Relaxed point defects in Ba2GaTaO6 (Fm-3m)

Each is one defect in a periodic cell, named by the atoms that it adds and removes. Nearby atoms may have rearranged, and its site needn't be the most stable one. Unless it was free, the lattice is the bulk crystal's, which may come from another functional.

One interstitial Cu atom (Ba12CuGa6O36Ta6, charge +1), loosely relaxed in r2SCAN:
61
Lattice="8.0621 -4.031 4.031 8.0621 4.031 -4.031 4.031 8.0621 4.031" pbc="T T T"
Ba 6.068 2.003 -1.999
O 8.08 4.007 -1.989
Ba 10.074 6.04 -2.015
Ba 10.092 1.99 -1.589
Ta 4.037 0.012 0.003
Ga 8.04 -0.024 0.032
O 14.108 -0.01 0.012
Ga 16.105 0.025 -0.003
O 2 0.053 -0.004
O 4.031 1.982 0.007
O 6.06 4.017 -0.04
Ta 8.062 4.028 0
O 10.064 4.046 0.043
O 14.122 4.048 0.005
Ga 12.116 4.055 0.019
O 8.075 6.038 -0.046
O 12.096 6.08 -0.006
O 10.111 8.069 0.002
Ta 12.087 8.051 0
O 12.067 10.093 -0.012
O 10.104 -0.041 0.062
O 8.047 2.02 0.052
O 12.122 1.984 0.06
Ba 6.016 6.07 1.593
Ba 6.026 -2.018 2.031
O 4.013 -0.017 2.013
O 8.046 -0.012 2.037
O 12.108 -0.037 2.02
Ba 6.049 2.02 2.017
Ba 14.108 2.028 1.966
O 4.047 4.046 2.021
O 16.139 4.04 1.997
O 8.042 4.055 1.991
O 12.077 4.065 2.013
Ba 10.059 6.06 2.001
Ba 14.116 6.06 2.018
O 8.043 8.038 2.028
O 12.111 8.082 2.007
Ba 10.077 2 2.06
O 16.124 8.055 2.064
O 8.042 -2.001 4.035
Ta 8.061 -0.002 4.033
O 10.063 -0.019 4.026
Ga 12.068 -0.029 4.014
O 8.08 1.999 4.028
O 12.061 2.043 3.969
O 6.06 3.984 4.038
Ga 8.082 4.001 4.035
O 10.078 4.034 4.02
Ta 12.054 4.078 3.994
O 14.08 4.066 3.971
Ga 16.143 4.05 4.003
O 8.104 6.03 4.047
O 16.152 6.037 4.043
Cu 6.066 6.054 4.035
O 12.062 6.051 4.023
O 10.045 8.056 4.033
Ta 16.163 8.011 4.07
Ba 10.098 2.014 6.035
O 12.091 4.035 5.998
Ba 14.1 6.028 6.046

One interstitial Cu atom (Ba12CuGa6O36Ta6, charge +3), loosely relaxed in r2SCAN:
61
Lattice="8.0621 -4.031 4.031 8.0621 4.031 -4.031 4.031 8.0621 4.031" pbc="T T T"
Ba 6.081 2.027 -2.001
O 8.086 4.002 -1.995
Ba 10.046 6.026 -2.019
Ba 10.106 1.986 -1.519
Ga 8.066 -0.033 0.036
Ta 4.107 0.082 0.006
Ga 16.069 0.06 -0.012
O 3.978 1.979 0.011
O 6.053 4.002 -0.039
Ta 8.064 4.027 -0.001
Ga 12.134 4.023 0.026
O 14.128 4.026 0.003
O 10.073 4.06 0.043
O 8.087 6.045 -0.047
O 12.146 6.081 -0.008
Ta 12.018 7.979 -0.004
O 10.117 8.104 -0.004
O 12.274 10.096 -0.016
O 10.111 -0.053 0.068
O 8.034 2.012 0.052
O 12.144 1.968 0.062
Ba 6.01 6.08 1.523
Ba 6.034 -2.026 2.048
O 4.018 -0.011 1.999
O 8.043 -0.01 2.038
O 12.115 -0.048 2.021
Ba 6.079 2.03 2.025
Ba 14.103 2.029 1.967
O 4.044 4.041 2.036
O 16.144 4.037 1.995
O 8.036 4.06 1.996
O 12.072 4.076 2.012
Ba 10.046 6.033 2.006
Ba 14.124 6.049 2.035
O 8.051 8.041 2.05
O 12.105 8.081 1.984
Ba 10.082 2 2.063
O 16.124 8.055 2.062
O 8.092 -2.017 4.031
Ta 8.061 0.001 4.032
O 10.058 0 4.029
Ga 12.052 0.003 4.007
O 8.033 2.017 4.033
O 12.041 2.059 3.968
Ga 8.117 3.971 4.044
O 10.057 4.093 4.02
Ta 12.054 4.096 3.989
O 14.075 4.079 3.964
Ga 16.12 4.059 3.997
O 6.069 4.211 4.036
Cu 6.046 6.047 4.033
O 7.881 6.029 4.049
O 16.155 6.027 4.045
O 12.062 6.062 4.019
O 6.025 7.883 4.028
O 10.039 8.018 4.038
O 18.16 7.999 4.043
Ta 16.163 7.994 4.075
Ba 10.09 2.024 6.012
O 12.091 4.036 6.002
Ba 14.092 6.036 6.027

One interstitial Cu atom (Ba12CuGa6O36Ta6, charge -1), loosely relaxed in r2SCAN:
61
Lattice="8.0621 -4.031 4.031 8.0621 4.031 -4.031 4.031 8.0621 4.031" pbc="T T T"
Ga 8.061 4.016 -3.993
Ba 10.129 6.054 -2.069
Ba 10.056 2.048 -1.996
O 8.144 4.118 -1.969
Cu 6.837 2.844 -1.202
O 10.351 7.735 -0.156
O 6.051 0.027 -0.012
Ga 8.076 0.052 -0.013
Ta 12.075 0.084 -0.008
O 10.044 0.163 0.015
O 4.039 2 -0.016
O 12.083 2.095 0.025
Ga 4.077 4.008 -0.012
O 14.16 4.002 -0.013
Ga 12.163 4.066 0.018
O 12.292 6.027 0.012
O 8.02 6.052 -0.014
Ta 12.19 8.043 -0.026
O 12.074 10.054 -0.006
O 1.999 -0.01 0.1
Ta 4.033 -0.012 0.075
O 8.137 2.095 0.108
O 6.079 4.123 0.099
O 10.141 4.136 0.062
Ta 8.23 4.175 0.166
Ba 9.55 9.541 1.429
O 16.088 3.987 1.927
Ba 6.073 -2.007 2.026
O 8.065 0.003 2.006
O 12.098 0.006 2.007
Ba 6.082 2.024 1.989
Ba 14.102 1.967 2.003
O 4.118 4.033 1.999
O 12.087 4.05 2.047
Ba 14.105 6.071 1.993
O 12.118 8.075 1.999
O 16.163 8.146 2.03
O 4.038 0.024 2.078
Ba 10.11 2.006 2.057
O 8.135 4.111 2.085
Ba 6.011 6.062 2.063
Ba 10.154 6.106 2.082
O 7.831 7.867 2.244
Ga 15.989 3.958 3.884
O 15.797 6.298 3.872
O 8.075 -2.012 3.999
Ta 8.074 -0.008 3.996
O 10.08 -0.011 4.023
O 8.092 1.998 4.032
O 12.06 2.028 4.04
O 6.142 4.047 4.034
Ta 12.082 4.026 4.04
O 14.037 3.977 3.99
O 12.108 6.036 4.041
O 18.125 8.052 4.035
O 10.092 4.031 4.057
Ga 8.096 4.069 4.096
O 8.119 6.061 4.15
Ba 10.075 1.991 6.027
O 12.098 4.021 6.042
Ba 14.087 6.042 6.045

One interstitial Cu atom (Ba12CuGa6O36Ta6, atomic moments summing to 0.9 μB), loosely relaxed in r2SCAN:
61
Lattice="8.0621 -4.031 4.031 8.0621 4.031 -4.031 4.031 8.0621 4.031" pbc="T T T"
Ga 8.055 4.022 -4.005
Ba 10.121 6.056 -2.064
Ba 10.06 2.037 -2
O 8.172 4.135 -1.974
Cu 6.906 2.909 -1.123
O 10.18 7.895 -0.16
O 2.016 -0.007 0.044
Ta 4.019 -0.013 0.041
O 6.043 0.026 -0.02
Ga 8.07 0.037 -0.002
O 10.071 0.049 0.009
Ta 12.077 0.029 -0.016
O 4.043 1.996 -0.026
O 12.092 2.028 0.013
Ga 4.065 4.01 -0.01
O 14.136 4.017 -0.007
Ga 12.159 4.05 0.011
O 8.071 6.099 0.013
O 12.187 6.054 0.008
Ta 12.142 8.048 -0.029
O 12.065 10.059 0
O 8.18 2.083 0.126
O 6.081 4.149 0.121
O 10.166 4.114 0.062
Ta 8.27 4.217 0.199
Ba 9.649 9.642 1.562
Ba 6.049 -2.017 2.026
Ba 10.044 -2.022 2.021
O 4.044 0.019 2.036
O 8.057 -0.004 2.023
O 12.098 -0.031 1.996
Ba 6.074 2.035 1.995
Ba 14.109 1.967 2.011
O 4.07 4.03 2.007
O 12.102 4.038 2.039
O 16.098 4.007 1.969
Ba 14.09 6.073 1.987
O 12.083 8.085 1.998
O 16.141 8.098 2.026
Ba 10.117 1.992 2.051
O 8.136 4.105 2.099
Ba 6.009 6.061 2.06
Ba 10.162 6.094 2.089
O 7.897 7.925 2.101
Ga 16 3.989 3.912
O 15.937 6.101 3.873
O 8.057 -2.004 4.006
Ta 8.06 -0.003 4.013
O 10.065 -0.012 4.022
O 8.077 2.001 4.029
O 12.07 2.023 4.027
O 10.102 4.036 4.049
Ta 12.088 4.019 4.032
O 14.065 3.996 4.005
O 6.08 4.053 4.033
O 12.103 6.033 4.041
O 18.119 8.03 4.035
Ga 8.079 4.052 4.09
O 8.098 6.064 4.099
Ba 10.087 2.01 6.004
O 12.099 4.024 6.036

One interstitial Cu atom (Ba12CuGa6O36Ta6, charge +2, atomic moments summing to 0.9 μB), loosely relaxed in r2SCAN:
61
Lattice="8.0621 -4.031 4.031 8.0621 4.031 -4.031 4.031 8.0621 4.031" pbc="T T T"
Ba 6.08 2.015 -2.006
O 8.085 4.002 -1.989
Ba 10.06 6.025 -2.025
Ba 10.104 1.988 -1.543
Ga 8.057 -0.029 0.035
Ga 16.092 0.038 -0.006
Ta 4.079 0.051 0.004
O 4.002 1.979 0.006
O 6.056 4.005 -0.04
Ta 8.062 4.03 0.001
Ga 12.126 4.04 0.024
O 14.125 4.036 0.007
O 10.068 4.055 0.042
O 8.084 6.044 -0.049
O 12.122 6.08 -0.005
Ta 12.045 8.009 -0.002
O 10.112 8.086 -0.005
O 12.181 10.089 -0.017
O 10.11 -0.049 0.069
O 8.04 2.016 0.052
O 12.135 1.976 0.065
Ba 6.02 6.071 1.546
Ba 6.027 -2.024 2.036
O 4.021 -0.011 2.008
O 8.043 -0.01 2.038
O 12.112 -0.044 2.021
Ba 6.063 2.035 2.027
Ba 14.11 2.025 1.971
O 4.04 4.04 2.025
O 16.142 4.04 1.996
O 8.04 4.057 1.991
O 12.075 4.072 2.012
Ba 10.045 6.046 2.008
Ba 14.121 6.063 2.019
O 8.051 8.044 2.036
O 12.104 8.079 1.998
Ba 10.077 2.003 2.062
O 16.124 8.055 2.067
O 8.067 -2.011 4.034
Ta 8.062 -0.001 4.032
O 10.061 -0.007 4.026
Ga 12.059 -0.012 4.008
O 8.056 2.009 4.03
O 12.051 2.052 3.967
Ga 8.094 3.991 4.039
O 6.061 4.117 4.038
O 10.064 4.064 4.019
Ta 12.049 4.09 3.99
O 14.075 4.077 3.965
Ga 16.129 4.058 3.999
Cu 6.047 6.045 4.032
O 7.974 6.033 4.049
O 16.152 6.033 4.044
O 12.064 6.058 4.021
O 6.032 7.974 4.027
O 10.043 8.037 4.037
O 18.153 8.027 4.045
Ta 16.168 8.001 4.074
Ba 10.096 2.022 6.026
O 12.092 4.035 5.997
Ba 14.095 6.028 6.046
